Relaxed structures from a DFT study of interstitial H in amorphous In-Ga-Zn oxide (In:Ga:Zn = 3:2:1)

They can include metastable forms and reference structures, such as a clean host or a free molecule. Learned potentials proposed many of the starting structures, and made any amorphous part.

A periodic cell (Ga24HIn36O102Zn12, charge -1), relaxed in HSE06:
175
Lattice="12.9878 0 0 0 12.9878 0 0 0 12.9878" pbc="T T T"
O 8.209 6.155 0.077
O 0.65 11.962 0.158
In 0.434 4.509 0.306
O 10.742 11.545 0.28
Ga 10.465 0.429 0.382
O 8.994 9.431 0.376
O 0.769 2.498 0.811
O 12.362 9.458 0.787
In 2.63 11.843 0.853
In 7.455 1.386 0.982
O 2.83 5.676 0.953
Ga 0.479 8.058 0.975
Ga 4.232 4.415 1.074
O 10.466 6.668 1.14
O 5.548 0.601 1.223
O 7.414 3.533 1.4
O 6.559 8.183 1.409
O 5.567 5.592 1.459
O 0.096 6.288 1.534
Ga 12.4 11.293 1.451
O 11.617 4.028 1.558
In 8.622 7.616 1.561
In 5.949 10.191 1.623
O 9.406 1.344 1.706
Zn 9.384 10.771 1.738
O 11.753 0.213 1.958
O 3.951 10.775 2.006
O 7.608 11.345 2.171
In 2.156 2.419 2.338
Ga 11.444 5.67 2.324
In 12.054 2.231 2.358
O 1.612 8.304 2.394
O 4.066 3.214 2.514
O 2.826 0.415 2.634
In 1.958 6.3 2.832
O 10.943 10.726 2.83
O 0.833 11.009 2.8
Ga 7.315 4.427 3.015
In 5.611 7.134 3.01
O 1.476 4.302 3.111
In 4.871 0.677 3.155
O 7.632 6.247 3.153
O 8.988 8.383 3.449
Zn 9.048 1.718 3.584
O 5.356 9.243 3.634
O 0.644 1.743 3.672
Zn 10.917 12.461 3.691
O 6.929 1.203 3.759
Ga 0.894 9.357 3.822
O 3.862 6.359 3.871
Ga 3.875 10.472 3.851
O 8.626 3.566 4.014
O 12.358 8.182 4.015
In 1.331 12.701 4.017
Zn 4.118 4.359 4.144
O 11.054 5.518 4.137
In 7.445 12.045 4.113
O 5.358 11.844 4.215
O 11.016 2.45 4.252
In 10.648 9.22 4.281
O 6.04 4.258 4.396
O 9.255 12.973 4.516
O 2.683 9.15 4.612
Ga 8.29 7.172 4.759
Ga 10.168 4.023 4.88
O 12.398 12.653 4.926
Zn 1.187 4.368 5.018
O 1.231 6.353 5.036
O 2.931 11.698 4.999
O 4.582 1.354 5.167
Zn 12.28 6.74 5.332
O 6.462 7.543 5.297
Ga 6.139 9.375 5.357
O 7.647 10.386 5.394
In 6.517 2.435 5.482
O 0.393 10.14 5.543
O 2.972 3.691 5.614
In 12.443 1.7 5.653
In 2.955 7.33 5.704
O 10.556 10.692 5.715
O 8.2 5.667 5.931
O 1.501 0.914 5.997
Ga 3.048 1.89 5.959
O 9.489 7.99 6.016
Zn 4.629 12.216 6.178
O 0.035 3.618 6.332
Ga 12.152 11.35 6.256
Zn 9.24 0.252 6.465
In 6.169 5.644 6.474
O 4.944 10.121 6.515
O 8.228 1.929 6.579
In 2.134 10.475 6.572
O 10.276 3.81 6.754
O 4.125 6.023 6.768
In 9.056 9.833 6.939
O 11.06 0.714 6.95
O 5.711 3.603 7.058
O 11.519 6.248 7.084
O 2.597 8.617 7.345
O 5.837 0.03 7.497
Ga 11.877 4.493 7.455
In 9.415 6.23 7.507
In 3.671 4.179 7.675
O 3.244 1.892 7.811
O 0.173 11.692 7.763
O 8.781 11.84 7.761
O 3.067 11.891 7.849
Ga 8.854 2.93 7.984
In 1.604 0.388 8.072
Zn 4.391 9.478 8.218
O 7.413 9.523 8.346
O 10.655 9.947 8.412
O 0.023 1.715 8.494
O 8.537 4.61 8.633
O 6.116 6.113 8.634
In 6.741 11.55 8.614
Ga 11.326 0.943 8.723
In 5.19 1.591 8.76
O 2.024 4.4 8.919
O 9.379 7.499 9.137
Zn 1.817 8.329 9.113
O 7.234 2.286 9.206
Ga 0.722 3.188 9.329
O 12.147 4.236 9.295
O 10.015 2.101 9.393
O 0.178 7.375 9.398
Ga 9.717 11.327 9.359
O 4.653 3.545 9.534
In 11.361 8.359 9.539
In 6.675 4.32 9.626
Ga 12.967 11.337 9.639
O 3.876 8.314 9.687
O 1.633 10.207 9.693
O 5.05 10.732 9.662
O 11.22 12.388 9.71
Ga 8.026 8.554 9.796
Ga 5.07 6.942 9.852
In 3.196 11.828 10.127
O 8.009 12.269 10.177
O 1.172 12.766 10.176
O 4.417 0.542 10.377
Zn 0.059 5.85 10.507
O 9.106 9.956 10.667
In 8.153 1.334 10.834
O 6.512 7.974 10.778
O 12.281 10.04 10.801
In 3.061 4.063 10.883
O 1.3 2.682 10.974
O 4.022 5.966 11.021
In 10.87 3.246 11.144
H 9.563 5.365 11.123
In 4.776 9.52 11.432
O 11 7.7 11.525
O 6.531 4.907 11.59
Zn 1.263 9.816 11.623
O 1.539 5.394 11.71
O 8.975 3.075 11.899
O 11.844 4.931 11.912
O 3.091 10.727 11.979
In 0.791 0.952 12.123
O 6.605 1.888 12.094
In 8.036 11.156 12.077
O 11.567 1.47 12.177
Ga 10.287 6.184 12.273
In 10.855 9.608 12.33
In 4.645 1.341 12.353
Ga 2.877 6.78 12.363
O 1.489 8.051 12.417
O 8.709 0.104 12.555
O 3.921 3.322 12.639
O 6.146 10.626 12.578
Ga 7.824 4.285 12.73
In 6.154 6.755 12.701
O 4.385 7.915 12.702
O 2.787 0.59 12.756

A periodic cell (Ga24HIn36O102Zn12, charge -1), relaxed in r2SCAN:
175
Lattice="12.9878 0 0 0 12.9878 0 0 0 12.9878" pbc="T T T"
O 0.702 11.762 0.077
O 10.841 11.56 0.32
Ga 10.499 0.384 0.446
O 8.971 9.639 0.44
O 0.725 2.588 0.831
O 2.702 5.619 0.81
Ga 0.375 8.003 0.923
O 12.241 9.398 0.885
In 2.651 11.877 0.905
Ga 4.2 4.46 1.05
O 10.172 6.503 1.076
O 5.436 0.464 1.206
In 7.442 0.985 1.173
O 5.559 5.629 1.371
O 12.936 6.192 1.412
O 6.471 8.263 1.447
O 7.273 3.325 1.498
O 11.09 3.832 1.519
In 8.53 7.789 1.516
Ga 12.428 11.258 1.474
In 5.921 10.277 1.659
O 9.407 1.122 1.825
Zn 9.376 10.942 1.79
O 11.877 0.214 1.996
O 3.93 10.785 2.073
Ga 11.285 5.549 2.169
O 7.569 11.561 2.155
In 2.15 2.434 2.305
O 1.526 8.255 2.345
In 12.101 2.267 2.386
O 4.056 3.252 2.477
O 2.801 0.419 2.662
In 1.865 6.275 2.779
O 0.871 11.008 2.776
O 10.928 10.785 2.865
Ga 7.288 4.412 2.983
In 5.576 7.156 2.992
O 1.441 4.301 3.118
O 7.626 6.239 3.069
In 4.832 0.66 3.188
O 8.985 8.41 3.437
Zn 9.098 1.749 3.624
O 6.904 1.196 3.691
O 0.676 1.795 3.719
O 5.33 9.26 3.699
Zn 10.9 12.539 3.67
O 3.81 6.365 3.809
Ga 0.863 9.359 3.801
Ga 3.854 10.471 3.912
O 11.004 5.499 4.036
O 12.334 8.199 3.981
In 1.309 12.705 4.034
O 8.544 3.54 4.068
Zn 4.078 4.385 4.113
In 7.441 12.078 4.197
O 10.998 2.484 4.264
In 10.645 9.268 4.298
O 5.349 11.858 4.265
O 6.002 4.327 4.383
O 9.256 0.027 4.574
O 2.627 9.154 4.577
Ga 8.328 7.148 4.698
Ga 10.109 4.065 4.891
O 12.385 12.705 4.895
Zn 1.173 4.379 5.006
O 1.2 6.363 5.023
O 2.923 11.712 5.049
O 4.585 1.407 5.171
Zn 12.234 6.726 5.23
O 6.499 7.524 5.268
In 6.542 2.477 5.436
Ga 6.165 9.363 5.383
O 7.685 10.36 5.361
O 0.318 10.232 5.497
O 2.975 3.723 5.604
In 12.428 1.723 5.667
In 2.913 7.371 5.687
O 10.523 10.747 5.728
O 8.275 5.629 5.876
O 1.5 0.921 6.037
Ga 3.036 1.913 5.962
O 9.48 7.993 6.007
Zn 4.598 12.226 6.226
O 0.074 3.611 6.325
Ga 12.084 11.477 6.294
In 6.187 5.66 6.398
Zn 9.258 0.282 6.518
O 8.21 1.935 6.583
O 5.044 10.174 6.57
In 2 10.571 6.626
O 10.309 3.742 6.755
O 4.132 6.1 6.767
In 9.063 9.84 6.944
O 11.151 0.532 6.97
O 5.754 3.64 7.048
O 11.494 6.245 6.97
O 2.622 8.729 7.327
Ga 11.899 4.514 7.407
O 5.843 0.066 7.489
In 9.426 6.284 7.495
In 3.688 4.224 7.63
O 3.256 1.965 7.826
O 0.229 11.676 7.78
O 8.771 11.854 7.763
O 3.081 11.957 7.876
Ga 8.87 2.926 7.991
In 1.604 0.465 8.122
Zn 4.356 9.525 8.209
O 7.434 9.509 8.336
O 10.653 9.961 8.414
O 12.969 1.778 8.535
O 6.192 6.169 8.576
In 6.736 11.541 8.58
O 8.63 4.632 8.689
Ga 11.304 0.953 8.755
In 5.234 1.635 8.758
O 2.032 4.491 8.904
O 0.224 7.585 9.103
Zn 1.849 8.54 9.141
O 12.332 4.466 9.195
O 9.385 7.464 9.216
O 9.858 1.93 9.258
O 7.218 2.327 9.296
Ga 0.696 3.224 9.404
Ga 9.717 11.333 9.365
O 4.697 3.627 9.493
In 6.714 4.386 9.604
In 11.381 8.39 9.577
Zn 0.648 5.9 9.742
Ga 5.078 7.017 9.734
O 3.804 8.326 9.686
O 5.043 10.757 9.651
Ga 12.969 11.39 9.685
O 11.229 12.39 9.748
Ga 8.016 8.554 9.816
O 1.662 10.338 9.814
In 3.218 11.888 10.146
O 8.014 12.247 10.178
O 1.156 12.866 10.216
O 4.423 0.621 10.409
H 9.572 4.94 10.367
O 6.401 8.082 10.67
O 9.122 9.931 10.672
In 8.355 1.295 10.8
O 12.277 10.071 10.809
In 3.186 4.142 10.853
O 1.424 2.776 11.011
O 10.189 5.126 11.104
O 4.306 6.001 11.098
O 1.671 5.634 11.393
In 4.778 9.559 11.442
O 6.833 4.873 11.636
O 11.075 7.76 11.578
Zn 1.239 10.039 11.811
O 3.178 10.84 12.025
In 0.779 0.989 12.144
O 9.075 2.833 12.098
In 8.008 11.116 12.063
O 6.683 1.857 12.192
Ga 9.857 6.556 12.179
O 11.622 1.369 12.305
In 11.036 3.461 12.272
Ga 2.878 6.909 12.313
In 10.84 9.685 12.335
In 4.638 1.338 12.386
O 1.46 8.161 12.416
O 8.169 7.121 12.512
O 8.726 0.025 12.595
O 4.067 3.369 12.583
In 6.112 6.74 12.582
O 6.106 10.695 12.605
Ga 7.453 3.533 12.672
O 4.349 7.985 12.751
O 2.731 0.697 12.872
In 0.524 4.585 12.882

A periodic cell (Ga24HIn36O102Zn12, charge -1), relaxed in HSE06:
175
Lattice="12.9878 0 0 0 12.9878 0 0 0 12.9878" pbc="T T T"
O 0.723 11.75 0.107
O 10.845 11.551 0.327
O 8.981 9.625 0.424
Ga 10.496 0.369 0.455
O 0.747 2.593 0.838
O 2.723 5.642 0.819
Ga 0.382 7.992 0.932
O 12.253 9.391 0.877
In 2.674 11.889 0.884
Ga 4.2 4.469 1.043
In 7.444 1.013 1.139
O 10.184 6.507 1.088
O 5.449 0.505 1.213
O 5.553 5.642 1.351
O 12.945 6.176 1.391
O 7.293 3.347 1.487
O 11.097 3.81 1.526
In 8.527 7.781 1.524
O 6.474 8.261 1.456
Ga 12.43 11.246 1.486
In 5.923 10.263 1.648
O 9.384 1.106 1.816
Zn 9.37 10.927 1.779
O 11.858 0.2 2.011
O 3.942 10.809 2.062
Ga 11.303 5.53 2.154
O 7.559 11.527 2.161
In 2.151 2.446 2.324
In 12.112 2.243 2.368
O 1.505 8.226 2.372
O 4.041 3.273 2.467
O 2.815 0.432 2.661
In 1.88 6.256 2.774
O 0.846 10.996 2.811
O 10.908 10.771 2.871
Ga 7.31 4.405 2.995
In 5.574 7.153 2.982
O 1.45 4.301 3.14
O 7.604 6.238 3.084
In 4.843 0.651 3.192
O 8.974 8.394 3.438
Zn 9.08 1.738 3.618
O 6.901 1.198 3.719
O 0.676 1.769 3.703
O 5.328 9.268 3.678
Zn 10.915 12.514 3.704
O 3.82 6.364 3.8
Ga 0.86 9.347 3.819
Ga 3.856 10.473 3.897
O 8.593 3.557 4.047
O 11.057 5.468 4.021
O 12.319 8.217 4.009
In 1.321 12.703 4.023
Zn 4.094 4.384 4.118
O 11.018 2.441 4.246
In 7.445 12.077 4.177
In 10.619 9.258 4.293
O 5.357 11.862 4.264
O 6.018 4.29 4.377
O 9.251 0.015 4.572
O 2.64 9.15 4.567
Ga 8.287 7.163 4.714
Ga 10.173 4.03 4.855
O 12.413 12.673 4.921
Zn 1.195 4.391 5.034
O 1.213 6.37 5.03
O 2.924 11.711 5.032
O 4.583 1.395 5.177
Zn 12.243 6.722 5.227
O 6.465 7.542 5.264
Ga 6.154 9.381 5.362
O 7.674 10.375 5.361
In 6.52 2.472 5.455
O 0.355 10.188 5.538
O 2.986 3.712 5.616
In 12.445 1.704 5.652
In 2.917 7.377 5.681
O 10.546 10.724 5.732
O 8.217 5.671 5.908
O 1.507 0.928 6.037
Ga 3.046 1.909 5.98
O 9.455 8.008 6.003
Zn 4.624 12.223 6.219
O 0.043 3.606 6.301
Ga 12.121 11.417 6.29
In 6.165 5.676 6.416
Zn 9.261 0.299 6.514
O 5.015 10.171 6.543
O 8.187 1.945 6.588
In 2.046 10.569 6.611
O 10.293 3.768 6.732
O 4.115 6.088 6.745
In 9.057 9.855 6.937
O 11.139 0.607 6.957
O 5.734 3.657 7.042
O 11.479 6.241 6.965
O 2.632 8.73 7.321
Ga 11.887 4.512 7.395
O 5.826 0.062 7.527
In 9.42 6.286 7.484
In 3.691 4.223 7.636
O 3.253 1.954 7.838
O 0.215 11.684 7.791
O 8.775 11.861 7.763
O 3.061 11.954 7.883
Ga 8.872 2.941 7.974
In 1.589 0.453 8.114
Zn 4.376 9.533 8.21
O 7.429 9.537 8.329
O 10.638 9.957 8.413
O 12.981 1.771 8.555
O 6.149 6.153 8.585
In 6.75 11.561 8.601
Ga 11.299 0.97 8.74
O 8.614 4.635 8.678
In 5.214 1.628 8.787
O 2.039 4.489 8.906
O 0.218 7.596 9.134
Zn 1.846 8.562 9.126
O 9.844 1.937 9.246
O 12.342 4.463 9.173
O 9.38 7.479 9.187
O 7.191 2.326 9.307
Ga 0.704 3.226 9.399
Ga 9.722 11.338 9.357
O 4.684 3.625 9.495
In 6.703 4.379 9.592
In 11.373 8.402 9.574
Zn 0.639 5.899 9.748
O 3.82 8.337 9.68
O 5.047 10.771 9.651
Ga 12.966 11.403 9.692
O 11.224 12.406 9.728
Ga 5.077 7.021 9.759
Ga 8.02 8.571 9.793
O 1.653 10.345 9.834
In 3.214 11.889 10.148
O 8.017 12.263 10.179
O 1.159 12.868 10.223
O 4.419 0.614 10.431
H 9.562 4.957 10.385
O 6.421 8.079 10.664
O 9.108 9.948 10.66
In 8.346 1.304 10.788
O 12.256 10.085 10.803
In 3.181 4.15 10.854
O 1.426 2.782 11.008
O 10.17 5.126 11.125
O 4.284 6.004 11.102
O 1.663 5.625 11.408
In 4.791 9.569 11.431
O 6.821 4.872 11.616
O 11.036 7.777 11.561
Zn 1.247 10.041 11.823
O 3.198 10.847 12.018
In 0.792 1.008 12.143
O 9.07 2.827 12.088
In 8.015 11.117 12.057
O 6.683 1.868 12.192
Ga 9.857 6.558 12.197
O 11.636 1.362 12.339
In 11.025 3.446 12.28
Ga 2.886 6.908 12.325
In 10.849 9.687 12.34
In 4.637 1.355 12.391
O 1.476 8.163 12.438
O 8.725 0.019 12.586
O 4.064 3.376 12.577
In 6.114 6.74 12.582
O 8.162 7.078 12.557
O 6.127 10.677 12.601
Ga 7.454 3.548 12.659
O 4.369 7.991 12.719
In 0.49 4.568 12.849
O 2.736 0.694 12.857

A periodic cell (Ga24In36O102Zn12), relaxed in r2SCAN:
174
Lattice="12.9878 0 0 0 12.9878 0 0 0 12.9878" pbc="T T T"
O 2.701 0.804 0.071
O 0.653 11.914 0.094
O 10.752 11.539 0.336
O 8.956 9.528 0.392
Ga 10.447 0.357 0.514
In 0.781 4.633 0.479
O 0.63 2.564 0.781
O 12.356 9.48 0.76
O 2.788 5.709 0.893
In 2.611 11.861 0.936
Ga 0.471 8.086 0.953
Ga 4.236 4.476 1.056
O 5.478 0.51 1.197
In 7.441 1.186 1.183
O 10.479 6.832 1.317
O 7.298 3.423 1.447
O 5.606 5.621 1.402
O 6.537 8.226 1.404
O 11.388 3.975 1.517
O 0.055 6.318 1.533
Ga 12.416 11.289 1.469
In 8.592 7.714 1.579
O 9.47 1.456 1.723
In 5.941 10.249 1.664
Zn 9.381 10.758 1.825
O 11.79 0.195 2.03
In 2.208 2.281 2.139
O 3.945 10.775 2.075
O 7.618 11.472 2.17
Ga 11.427 5.671 2.329
O 1.611 8.352 2.363
In 12.1 2.237 2.454
O 4.032 3.244 2.459
O 2.842 0.345 2.719
O 1.377 4.327 2.844
O 0.887 11.041 2.76
In 1.963 6.37 2.866
O 10.975 10.704 2.857
Ga 7.322 4.439 2.987
In 5.611 7.151 3.001
O 7.664 6.265 3.098
In 4.872 0.616 3.184
O 8.942 8.491 3.479
O 6.945 1.197 3.643
Zn 9.118 1.742 3.631
O 0.759 1.823 3.676
O 5.362 9.245 3.672
Zn 10.899 12.43 3.726
O 3.869 6.347 3.847
Ga 0.887 9.398 3.823
Ga 3.862 10.45 3.922
O 8.626 3.574 3.999
O 12.393 8.178 4.01
Zn 4.127 4.348 4.114
O 11.094 5.489 4.133
In 1.33 12.7 4.085
In 7.454 12.047 4.181
O 11.025 2.473 4.297
In 10.678 9.211 4.345
O 5.366 11.832 4.281
O 6.042 4.294 4.366
O 9.258 0.019 4.545
O 2.643 9.128 4.626
Ga 8.315 7.192 4.738
Zn 1.154 4.255 4.794
Ga 10.137 4.061 4.922
O 12.39 12.737 4.897
O 1.251 6.281 4.977
O 4.618 1.396 5.148
O 2.933 11.678 5.082
Zn 12.322 6.725 5.299
O 6.485 7.526 5.297
In 6.527 2.467 5.445
Ga 6.143 9.358 5.4
O 7.64 10.385 5.434
O 2.939 3.692 5.525
O 0.324 10.272 5.485
In 12.432 1.726 5.74
In 2.911 7.339 5.749
O 10.521 10.761 5.707
Ga 3.053 1.895 5.917
O 8.269 5.651 5.862
O 1.502 0.919 6.025
O 9.509 8.011 6.015
O 0.063 3.665 6.245
Ga 12.072 11.507 6.305
Zn 4.592 12.185 6.26
Zn 9.233 0.27 6.511
O 8.232 1.949 6.533
In 6.192 5.663 6.453
O 4.939 10.102 6.548
In 1.999 10.52 6.668
O 10.329 3.793 6.776
O 4.123 6.044 6.767
O 11.126 0.49 6.966
O 5.721 3.644 7.042
O 11.536 6.302 7.021
In 9.06 9.853 6.959
Ga 11.952 4.562 7.414
O 2.512 8.644 7.387
O 5.824 0.04 7.521
In 9.441 6.239 7.491
In 3.639 4.185 7.632
O 3.275 1.913 7.776
O 0.235 11.682 7.772
O 8.767 11.865 7.791
O 3.073 11.933 7.893
Ga 8.856 2.935 7.973
In 1.616 0.474 8.121
Zn 4.35 9.5 8.233
O 7.413 9.521 8.353
O 10.673 10.007 8.401
O 12.944 1.775 8.452
O 8.49 4.632 8.562
O 6.129 6.199 8.613
In 6.75 11.558 8.637
Ga 11.285 0.954 8.746
In 5.186 1.607 8.796
O 2.007 4.362 8.894
O 9.393 7.496 9.146
O 9.821 1.912 9.236
O 12.189 4.405 9.228
Zn 1.789 8.357 9.205
O 7.174 2.31 9.268
Ga 0.618 3.244 9.373
O 0.166 7.392 9.432
Ga 9.723 11.361 9.386
O 4.641 3.585 9.518
In 11.372 8.401 9.511
In 6.65 4.371 9.56
O 3.835 8.371 9.713
O 5.056 10.759 9.686
Ga 12.97 11.37 9.657
Ga 5.036 6.993 9.819
Ga 8.029 8.549 9.802
O 1.641 10.253 9.763
O 11.244 12.405 9.764
In 3.199 11.831 10.126
O 8.022 12.295 10.222
O 1.166 12.825 10.202
O 4.355 0.603 10.461
Zn 12.86 5.845 10.52
O 9.107 9.969 10.668
In 8.304 1.369 10.798
In 3.014 4.09 10.823
O 6.487 8.008 10.766
O 12.274 10.074 10.805
O 1.276 2.683 10.978
O 3.954 6 10.952
O 10.962 7.77 11.505
In 4.765 9.558 11.472
O 6.509 4.943 11.583
O 1.434 5.426 11.662
Zn 1.215 9.965 11.734
O 8.947 3.181 11.85
O 11.516 5.162 11.963
O 3.111 10.828 12.044
In 0.767 0.955 12.117
In 8.019 11.17 12.101
O 6.652 1.985 12.189
O 11.53 1.382 12.34
Ga 2.876 6.856 12.289
In 10.826 9.674 12.307
In 4.612 1.378 12.403
O 1.493 8.117 12.396
In 10.85 3.309 12.51
Ga 10.227 6.429 12.461
O 8.675 0.128 12.639
O 3.918 3.386 12.609
Ga 7.34 3.724 12.619
O 6.116 10.683 12.616
In 6.26 6.801 12.656
O 4.406 7.91 12.698
O 8.401 6.483 12.8
